Relaxed structures: amorphous Ge40Se42S18

A learned potential made each cell by melting and quenching, and set its density. DFT then relaxed only the atoms.

A cell of the glass (Ge32S14Se33), relaxed in r2SCAN-D3:
79
Lattice="13.0121 0 0 0 13.0121 0 0 0 13.0121" pbc="T T T"
Ge 7.884 5.405 0.614
Se 3.175 8.254 0.759
Se 9.683 6.945 1.037
Ge 7 0.473 1.051
Se 4.531 11.51 1.168
Se 11.823 0.015 1.286
Ge 2.369 10.468 1.264
Se 8.932 1.905 1.839
Se 0.834 5.129 1.863
S 5.268 1.917 2.032
Ge 2.529 6.714 2.401
Se 1.992 1.327 2.469
Se 8.461 11.053 2.637
Ge 4.007 0.155 2.759
Ge 7.809 3.87 2.75
Se 4.533 5.46 2.912
Ge 0.259 12.801 3.116
Se 1.347 10.667 3.41
Se 9.851 4.688 3.788
S 11.022 8.437 3.857
Ge 9.074 0.17 3.957
Ge 5.807 2.899 4.132
S 7.448 7.668 4.264
Ge 9.516 6.912 4.486
Ge 7.676 9.915 4.495
Se 2.187 7.58 4.567
Ge 5.039 12.555 4.94
S 6.879 0.866 5.009
Se 12.399 0.874 5.002
Ge 3.515 5.614 5.053
Se 5.441 10.252 5.176
Se 1.925 3.898 5.396
Ge 10.859 9.21 5.957
Se 12.953 10.055 6.442
Se 9.001 10.637 6.383
Se 3.458 0.083 6.606
Se 9.757 1.731 6.88
Se 4.99 5.866 6.852
Se 10.053 7.09 6.904
Ge 11.318 12.691 6.919
Ge 12.625 6.343 7.016
S 3.135 9.005 7.399
Ge 2.028 4.11 7.836
Se 12.497 3.956 8.008
Ge 2.928 6.741 7.957
S 6.847 12.503 8.381
Se 0.31 0.219 8.555
Ge 8.306 1.244 8.621
Ge 4.663 12.997 8.683
Se 7.172 3.299 8.844
Ge 0.644 10.601 8.874
S 0.104 7.466 9.014
S 6.526 8.791 9.137
Ge 4.379 9.284 9.204
S 3.903 1.855 9.548
Ge 9.091 10.895 9.907
Ge 6.127 6.639 10.006
Se 9.486 7.354 10.23
Se 3.843 11.347 10.229
Se 3.634 7.248 10.331
Ge 12.598 3.336 10.447
Se 11.606 10.519 10.42
Se 9.608 0.441 10.535
Ge 11.693 8.143 10.545
Ge 12.224 0.802 10.632
Se 1.71 4.317 11.026
Ge 6.722 3.212 11.181
S 6.434 1.047 11.755
Ge 4.016 1.708 11.919
S 8.575 4.128 11.898
S 11.519 4.384 12.144
Se 4.838 4.149 12.156
Ge 8.62 8.177 12.315
Se 8.513 10.497 12.341
S 6.606 7.1 12.548
Se 12.947 7.875 12.519
S 1.186 11.024 12.525
Ge 0.343 5.529 12.59
Ge 0.738 0.318 12.774

A cell of the glass (Ge32S15Se34), relaxed in r2SCAN-D3:
81
Lattice="13.1253 0 0 0 13.1253 0 0 0 13.1253" pbc="T T T"
Se 4.702 1.035 0.101
Se 6.358 5.319 0.437
Se 0.172 8.595 0.363
Ge 5.308 10.769 0.368
Se 9.573 7.953 0.622
Ge 11.772 6.51 0.71
Ge 2.173 7.275 0.685
Se 1.765 5.008 1.032
S 5.997 8.566 1.272
S 2.063 11.37 1.742
Ge 11.655 1.959 1.815
Ge 7.564 6.865 2.011
S 10.742 13.084 2.036
Se 10.034 3.769 2.087
Se 5.795 11.659 2.613
S 2.646 7.88 2.819
Ge 0.845 9.601 2.771
Se 6.461 2.157 3.125
Se 12.107 6.606 3.228
S 13.107 2.68 3.333
Ge 3.585 11.877 3.253
Ge 1.448 5.747 3.417
Ge 8.632 2.787 3.795
Se 3.466 1.11 3.925
S 4.672 5.377 4.03
Se 9.224 10.783 4.136
Ge 11.479 4.362 4.236
Ge 10.588 12.724 4.245
Ge 6.07 3.825 4.768
S 5.914 8.743 4.784
S 8.152 4.55 5.094
S 2.963 10.761 5.123
Se 12.704 12.197 5.171
Se 9.711 1.458 5.42
Ge 0.864 1.288 5.555
Ge 4.851 6.976 5.649
Se 6.32 12.373 5.882
Ge 4.991 10.395 5.987
Ge 4.419 0.619 6.063
Se 2.642 7.514 6.281
Ge 9.677 10.127 6.374
Se 11.721 8.828 6.52
Se 5.592 2.631 6.842
Ge 1.85 4.959 6.913
Se 12.865 2.84 7.095
Se 8.242 8.451 7.176
Se 6.041 6.084 7.444
Se 2.688 0.197 7.686
Se 10.6 5.353 7.664
Ge 12.282 11.377 7.753
Se 9.871 11.919 7.863
Ge 4.25 4.552 8.031
Ge 10.306 7.594 8.043
Se 5.02 10.033 8.329
Ge 3.038 7.645 8.881
Ge 3.011 11.193 8.928
Se 1.344 9.539 9.02
Se 1.269 5.718 9.2
Ge 12.8 2.249 9.49
Se 10.161 2.3 9.492
S 13.11 13.065 9.491
Se 6.091 0.703 9.897
Ge 11.051 4.723 10.094
Se 4.91 4.494 10.284
Se 10.773 8.345 10.276
S 2.251 2.195 10.572
S 6.977 8.177 10.92
Ge 3.97 0.845 10.98
S 3.14 11.862 11.034
Ge 2.613 4.493 11.135
Se 8.845 5.045 11.13
Ge 8.984 7.325 11.483
S 10.46 12.308 11.639
Ge 10.145 1.333 11.655
Ge 12.805 12.599 11.795
Se 3.473 7.865 11.908
Ge 6.75 0.353 12.189
Se 12.291 2.195 12.623
Ge 5.729 7.328 12.578
S 7.435 11.486 12.733
Se 8.26 2.058 12.869

A cell of the glass (Ge32S14Se34), relaxed in r2SCAN-D3:
80
Lattice="13.0727 0 0 0 13.0727 0 0 0 13.0727" pbc="T T T"
S 8.402 3.158 0.021
Se 0.456 8.594 0.123
Se 12.019 4.852 0.28
Ge 13.045 11.601 0.27
Se 6.265 9.988 0.711
Se 4.189 4.752 1.007
Ge 9.32 12.505 1.212
Se 11.446 0.588 1.253
Se 1.124 2.523 1.347
Ge 3.483 2.524 1.274
S 1.781 11.882 1.746
S 9.881 10.448 1.814
S 7.742 0.478 2.308
Ge 1.118 8.048 2.319
Ge 7.842 9.578 2.322
S 3.37 8.049 2.485
Ge 1.554 0.701 2.799
Ge 3.131 5.859 2.864
Se 0.748 5.799 2.967
Se 8.619 7.433 3.096
Se 3.809 1.375 3.436
Se 13.003 9.657 3.615
Ge 11.31 1.026 3.656
S 10.585 3.1 3.678
S 7.043 10.269 4.281
Ge 7.801 0.1 4.63
S 0.25 0.702 4.582
Ge 10.025 8.956 4.711
Se 4.172 5.031 4.77
Ge 2.444 3.263 4.889
Ge 6.872 7.942 5.018
Se 10.172 12.563 4.978
Ge 8.823 2.632 5.082
Se 7.73 4.76 5.23
Se 11.502 6.809 5.483
Ge 0.069 8.598 5.715
S 2.203 8.151 6.115
Se 2.517 12.071 6.189
Se 8.553 8.702 6.82
Se 3.769 2.443 6.961
S 0.839 4.801 6.989
Se 10.305 3.162 7.243
Se 5.219 9.779 7.189
Ge 2.862 9.979 7.257
Se 12.206 10.086 7.251
Ge 9.985 6.872 7.477
Ge 8.358 4.793 7.609
Se 4.285 6.062 8.012
Ge 2.626 0.513 8.084
Ge 2.675 4.329 8.085
Se 10.386 12.628 8.664
Ge 11.498 8.373 8.823
Ge 12.665 4.671 9.05
Ge 0.524 1.45 9.232
Ge 9.851 1.763 9.157
Se 1.792 10.09 9.35
Se 7.54 1.903 9.541
Ge 5.711 9.476 9.478
Se 4.469 12.998 9.487
Se 0.11 7.014 9.95
Se 6.924 7.506 10.02
S 7.027 11.065 10.126
Se 1.767 3.588 10.163
Ge 4.967 6.223 10.265
Se 9.222 5.354 10.578
Ge 3.595 9.372 10.674
Se 10.84 9.597 10.72
S 11.162 2.211 10.945
Se 5.245 4.022 11.049
Ge 10.971 12.125 11.006
Ge 7.572 3.691 11.083
Se 1.013 0.293 11.394
Ge 3.339 12.935 11.559
Se 3.348 7.226 11.662
Ge 8.066 10.022 11.978
S 8.756 12.463 12.129
Ge 10.3 3.912 12.159
Ge 11.656 7.152 12.204
Se 3.512 10.779 12.552
S 4.586 1.232 12.889

A cell of the glass (Ge32S15Se34), relaxed in r2SCAN-D3:
81
Lattice="13.1253 0 0 0 13.1253 0 0 0 13.1253" pbc="T T T"
Ge 3.276 4.322 0.097
Ge 1.835 7.271 0.139
Se 4.69 6.277 0.19
Ge 7.987 0.28 0.284
S 7.976 2.538 0.292
S 8.835 6.122 0.384
S 0.894 1.358 0.454
Ge 0.127 3.659 0.676
S 6.252 12.196 0.981
Se 12.38 6.982 1.126
Se 10.074 12.892 1.285
Se 2.804 11.942 1.883
Ge 2.732 1.403 1.972
Se 2.582 8.626 2.08
Se 2.121 4.466 2.16
Ge 7.85 6.341 2.292
Se 6.253 8.231 2.378
Se 12.323 10.561 2.556
Ge 0.342 8.475 2.7
Se 6.564 4.513 2.9
Ge 4.69 6.19 2.966
Ge 6.828 12.05 3.173
Ge 9.686 0.956 3.288
Se 10.968 2.948 3.449
Se 8.745 10.686 3.43
Ge 1.07 11.769 3.461
Se 7.38 1.14 3.807
S 9.152 7.067 3.984
S 0.961 0.802 4.123
Ge 7.717 8.749 4.233
Se 4.932 11.342 4.452
Se 0.131 7.175 4.658
S 10.681 12.882 4.898
Ge 12.072 1.461 4.971
Se 4.641 3.776 5.407
Se 1.715 10.588 5.416
Se 1.013 3.99 5.669
Ge 5.444 6.251 5.767
Ge 12.99 9.157 5.929
S 10.895 9.784 5.929
Se 8.273 3.455 6.107
S 7.032 8.766 6.353
Ge 5.841 10.687 6.626
Ge 5.631 0.814 6.701
Ge 2.932 4.499 6.908
Se 3.197 6.877 6.912
Ge 12.673 2.736 7.016
Ge 6.166 3.335 7.418
Se 7.181 12.299 7.629
Se 3.457 0.573 7.672
Ge 10.673 8.323 7.814
S 11.337 4.298 7.864
S 6.375 5.755 7.896
Ge 9.513 3.047 8.023
Se 4.167 9.903 8.129
Se 10.091 0.732 8.236
Ge 0.166 11.507 8.16
Se 0.206 8.908 8.274
S 0.546 1.707 8.728
Ge 2.683 11.736 8.802
Se 9.456 10.066 9.01
Se 3.428 3.963 9.092
Ge 4.424 6.343 9.156
Ge 11.855 0.935 9.799
Se 8.164 3.755 9.883
S 12.407 11.97 10.385
Se 10.855 6.947 10.774
Ge 9.175 8.708 10.887
Se 6.923 8.125 11.095
S 8.253 0.021 11.207
Se 2.989 12.006 11.285
Ge 8.926 2.148 11.435
Ge 2.235 1.564 11.522
Se 11.296 2.375 11.577
S 0.712 9.164 11.691
Se 1.417 4.488 11.753
Ge 6.98 5.82 12.005
Ge 11.851 8.386 12.358
Ge 0.808 11.518 12.452
Se 4.331 2.239 12.828
Se 10.096 9.849 12.809

A cell of the glass (Ge32S14Se33), relaxed in r2SCAN-D3:
79
Lattice="13.0121 0 0 0 13.0121 0 0 0 13.0121" pbc="T T T"
S 2.15 1.235 0.113
Se 9.542 12.087 0.155
Ge 8.513 1.191 0.386
Ge 2.225 11.987 0.357
S 6.195 10.194 0.72
S 6.275 0.944 0.754
Se 0.167 11.095 1.043
Ge 8.139 6.904 1.377
Se 9.731 8.802 1.4
Ge 12.578 1.449 1.482
Ge 8.268 10.671 1.53
Se 12.845 4.118 1.663
Ge 10.498 4.412 1.919
Ge 5.08 4.29 2.128
Se 9.839 2.05 2.223
Se 3.446 11.708 2.345
Se 4.294 6.486 2.455
Se 0.838 7.89 2.727
Se 3.725 2.543 2.896
Ge 5.487 9.962 3.109
S 6.946 3.717 3.167
Ge 6.362 7.533 3.161
Ge 5.949 1.571 3.327
Ge 1.19 10.593 3.267
Se 7.634 11.352 3.713
Se 10.062 5.635 3.836
Ge 11.402 7.857 3.835
Se 11.326 11.397 3.928
Se 1.852 4.729 4.742
Ge 9.517 9.815 4.796
Se 0.25 1.628 4.889
Ge 1.543 7.063 4.861
Se 6.902 6.775 5.382
S 3.295 8.373 5.388
Ge 11.702 12.999 5.639
Se 9.529 0.872 6.012
Ge 5.148 3.97 5.951
Se 12.617 7.457 6.14
Ge 0.093 3.735 6.154
Se 4.244 1.66 6.537
Ge 4.955 7.428 6.607
Se 10.901 4.215 6.756
S 12.802 11.682 7.145
Se 9.283 10.091 7.245
Se 7.218 3.407 7.582
Ge 9.049 12.376 7.747
S 4.251 5.648 7.785
Se 5.394 9.369 7.894
Ge 5.828 1.584 8.239
S 0.98 3.853 8.158
Ge 12.297 8.965 8.292
S 1.732 8.968 8.608
Se 6.855 12.504 8.628
S 7.763 6.534 8.652
Ge 11.826 3.966 9.037
Ge 12.464 12.41 9.24
Ge 6.137 5.026 9.31
S 1.198 0.743 9.443
Ge 6.735 8.281 9.516
Se 10.285 0.19 9.613
Ge 1.515 6.528 9.636
Se 11.948 6.696 9.694
Se 4.538 1.854 10.255
Ge 1.549 9.667 10.731
Se 12.337 10.59 10.821
Se 8.286 9.434 10.87
S 5.306 7.642 11.14
Ge 0.874 1.85 11.368
Se 8.309 2.371 11.354
S 1.399 4.042 11.399
Se 3.264 11.134 11.403
S 1.669 7.727 11.861
Ge 6.028 2.441 12.006
Se 11.712 1.542 12.156
Ge 12.328 7.288 12.194
Ge 12.344 4.738 12.266
Ge 6.981 8.248 12.532
Se 5.292 4.528 12.782
Se 9.564 5.346 12.98

A cell of the glass (Ge32S14Se33), relaxed in r2SCAN-D3:
79
Lattice="13.0121 0 0 0 13.0121 0 0 0 13.0121" pbc="T T T"
Se 2.193 2.048 0.143
Ge 8.598 8.562 0.265
Se 10.521 6.752 0.383
Se 0.845 8.723 0.629
Se 6.769 6.094 0.866
Se 11.521 3.413 1.024
Se 7.622 2.887 1.427
Ge 5.536 10.294 1.56
Ge 4.516 6.281 1.987
Se 10.243 12.905 2.285
Ge 11.972 8.928 2.363
Se 8.884 9.414 2.631
Se 3.462 11.276 2.582
Ge 8.142 0.95 2.665
Ge 11.642 1.764 2.741
S 6.823 12.087 2.905
S 4.361 1.866 3.028
S 0.74 1.187 3.176
Se 5.322 8.389 3.345
Ge 4.798 12.834 3.673
Se 12.98 10.917 3.824
Ge 7.621 7.947 3.948
Se 8.578 5.769 4.018
Se 12.678 7.12 4.011
S 4.821 5.118 4.117
Ge 2.416 5.057 4.307
Se 7.861 2.038 4.766
Se 11.157 2.754 4.871
Ge 5.067 2.807 5.017
Ge 0.162 9.022 5.247
Ge 0.395 1.945 5.267
Ge 11.208 11.647 5.592
Se 2.514 8.984 5.734
Se 5.039 12.791 6.022
Se 2.268 3.174 6.055
Ge 7.581 12.897 6.161
Se 7.576 8.352 6.297
Ge 8.417 6.126 6.37
Ge 2.507 6.616 6.393
Ge 12.081 5.272 6.564
Se 0.135 0.152 6.858
Se 11.61 9.574 6.873
S 7.153 4.493 7.219
Ge 2.483 11.092 7.348
S 4.385 6.366 7.63
S 10.184 6.104 7.714
Se 0.728 6.628 8.025
Se 7.314 1.267 8.34
S 12.373 3.592 8.412
Ge 11.572 1.412 8.532
Ge 8.784 3.532 8.501
Se 4.538 10.17 8.739
Se 10.229 11.694 8.938
S 0.985 10.647 9.109
Se 3.013 1.422 9.225
Ge 1.46 4.381 9.17
Ge 4.488 7.797 9.313
Ge 5.007 2.858 9.881
Ge 8.458 12.853 9.931
Se 6.688 7.441 10.153
Ge 9.249 9.741 10.246
S 11.995 7.786 10.328
Ge 2.698 10.175 10.376
Se 7.235 11.142 10.895
Se 12.664 0.861 10.984
S 7.835 4.233 10.989
Ge 11.048 5.737 10.978
Se 2.897 7.911 11.084
Ge 2.104 0.669 11.217
S 9.35 1.181 11.527
Se 4.015 4.745 11.483
S 0.36 4.862 11.479
S 5.629 1.358 11.622
Ge 6.127 5.647 11.639
Ge 7.528 2.296 12.145
Se 2.874 11.66 12.178
Ge 0.111 2.835 12.398
Ge 11.917 8.474 12.399
Se 10.432 10.351 12.505
